Relaxed crystal structures

KCdAsO4 (R-3), relaxed in r2SCAN:
{"group": "R-3", "cell": {"a": 5.334, "c": 29.057}, "sites": [["K", "6c", 0, 0, 0.2119], ["Cd", "6c", 0, 0, 0.3395], ["As", "6c", 0, 0, 0.0651], ["O", "6c", 0, 0, 0.1224], ["O", "18f", 0.0198, 0.3747, 0.6208]]}

KCdAsO4 (Pnma), relaxed in r2SCAN:
{"group": "Pnma", "cell": {"a": 9.658, "b": 7.521, "c": 5.572}, "sites": [["K", "4c", 0.3478, 0.25, 0.9841], ["Cd", "4a", 0, 0, 0], ["As", "4c", 0.1779, 0.25, 0.466], ["O", "4c", 0.1074, 0.25, 0.7452], ["O", "4c", 0.3556, 0.25, 0.4737], ["O", "8d", 0.1301, 0.0681, 0.3094]]}
